Relaxed structures from a DFT study of Ta at the coincidence interface of Cu(111) with N-terminated TiN(111)

They can include metastable forms and reference structures, such as a clean host or a free molecule. Learned potentials proposed many of the starting structures, and made any amorphous part.

A slab (Cu83N36TaTi27, net moment 0.5 μB), relaxed in r2SCAN with the first 30 atoms held:
147
Lattice="7.5849 4.3791 0 -7.5849 4.3791 0 0 0 34.14" pbc="T T F"
Ti -0.851 1.46 12.562
Ti -3.37 2.925 12.562
Ti 1.687 2.925 12.562
Ti -5.908 4.39 12.562
Ti -0.851 4.39 12.562
Ti 4.206 4.39 12.562
Ti -3.38 5.839 12.562
Ti 1.677 5.839 12.562
Ti -0.842 7.304 12.562
N -5.062 2.925 13.506
N -0.005 2.925 13.506
N 5.052 2.925 13.506
N -0.005 0.006 13.638
N -2.534 1.465 13.649
N 2.523 1.465 13.649
N -2.534 4.385 13.638
N 2.523 4.385 13.638
N -0.005 5.844 13.649
Cu -1.256 0.756 15.253
Cu -2.558 2.927 15.253
Cu 2.499 2.927 15.253
Cu -6.316 5.093 15.253
Cu -3.784 5.134 15.253
Cu -1.259 5.093 15.253
Cu 1.273 5.135 15.253
Cu 3.798 5.093 15.253
Cu -0.029 7.306 15.253
Cu -5.062 2.925 15.401
Cu -0.005 2.925 15.401
Cu 5.052 2.925 15.401
Ta 1.682 2.925 5.358
N 2.477 1.546 6.349
N 0.089 2.925 6.35
N 2.478 4.304 6.349
N 0.016 0.04 6.525
N -2.539 1.476 6.47
N -5.049 2.925 6.472
N 5.012 2.925 6.525
N -2.539 4.374 6.47
N 0.016 5.81 6.525
Ti -1.715 2.925 7.335
Ti -4.205 4.363 7.338
Ti 5.892 4.389 7.322
Ti -1.692 5.84 7.323
Ti 3.379 5.866 7.338
Ti 0.843 7.304 7.323
Ti 0.788 1.377 7.582
Ti 3.468 2.925 7.583
Ti 0.788 4.473 7.582
N -3.374 2.925 8.738
N -0.858 1.478 8.782
N 1.682 2.925 8.833
N -5.888 4.383 8.783
N -0.858 4.373 8.782
N 4.203 4.401 8.783
N -3.382 5.828 8.783
N 1.697 5.846 8.783
N -0.847 7.304 8.819
Ti 2.516 1.478 10.048
Ti 0.011 2.925 10.046
Ti 5.062 2.925 10.015
Ti -2.519 4.409 9.97
Ti 2.516 4.372 10.047
Ti 7.575 4.375 10.015
Ti 5.067 5.82 9.97
Ti -0.009 5.853 10.015
Ti 2.495 7.304 9.973
N 0.835 1.46 11.247
N -1.698 2.924 11.225
N 3.372 2.924 11.247
N -4.214 4.377 11.225
N 0.834 4.39 11.247
N 5.891 4.391 11.248
N -1.693 5.838 11.248
N 3.372 5.851 11.225
N 0.844 7.304 11.249
Cu -0.005 0.007 17.307
Cu -2.533 4.386 17.306
Cu 2.523 4.386 17.307
Cu -1.282 2.196 17.352
Cu 1.265 2.187 17.354
Cu 3.776 2.198 17.354
Cu -5.055 4.398 17.352
Cu 0.002 4.397 17.353
Cu 5.058 4.397 17.354
Cu -1.263 6.565 17.353
Cu 1.247 6.577 17.352
Cu 3.793 6.566 17.353
Cu -2.534 1.47 19.421
Cu -0.006 1.465 19.408
Cu 2.524 1.47 19.425
Cu -6.329 3.663 19.406
Cu -3.791 3.662 19.407
Cu -1.271 3.661 19.406
Cu 1.266 3.66 19.41
Cu 3.784 3.662 19.41
Cu 6.321 3.659 19.406
Cu -2.534 5.844 19.408
Cu -0.003 5.849 19.422
Cu 2.523 5.843 19.408
Cu -1.269 0.74 21.475
Cu 1.26 0.744 21.48
Cu -5.058 2.935 21.466
Cu -2.53 2.932 21.476
Cu -0.001 2.93 21.472
Cu 2.526 2.933 21.486
Cu 5.053 2.931 21.471
Cu -3.792 5.122 21.481
Cu -1.264 5.119 21.475
Cu 1.265 5.121 21.481
Cu 3.788 5.121 21.481
Cu -0.002 7.313 21.476
Cu -0.005 0.016 23.538
Cu -3.796 2.208 23.536
Cu -1.264 2.2 23.536
Cu -5.057 4.401 23.54
Cu -2.525 4.395 23.538
Cu 0.007 4.389 23.541
Cu 5.05 4.389 23.541
Cu -1.265 6.58 23.536
Cu 1.267 6.586 23.537
Cu 1.266 2.206 23.551
Cu 3.791 2.206 23.552
Cu 2.528 4.391 23.553
Cu -2.528 1.473 25.586
Cu 0.01 1.481 25.597
Cu 2.529 1.5 25.636
Cu -6.318 3.668 25.587
Cu -3.795 3.667 25.588
Cu -1.26 3.666 25.588
Cu 1.286 3.654 25.638
Cu 3.773 3.654 25.636
Cu 6.318 3.666 25.587
Cu 2.529 5.845 25.598
Cu -2.536 5.859 25.598
Cu 0.001 5.852 25.587
Cu -1.267 0.744 27.634
Cu 1.25 0.725 27.608
Cu -5.057 2.938 27.636
Cu -2.529 2.935 27.642
Cu -0.024 2.934 27.608
Cu 5.08 2.933 27.608
Cu -3.78 5.105 27.61
Cu -1.262 5.123 27.636
Cu 1.253 5.146 27.609
Cu 3.802 5.146 27.607
Cu -0.001 7.314 27.642
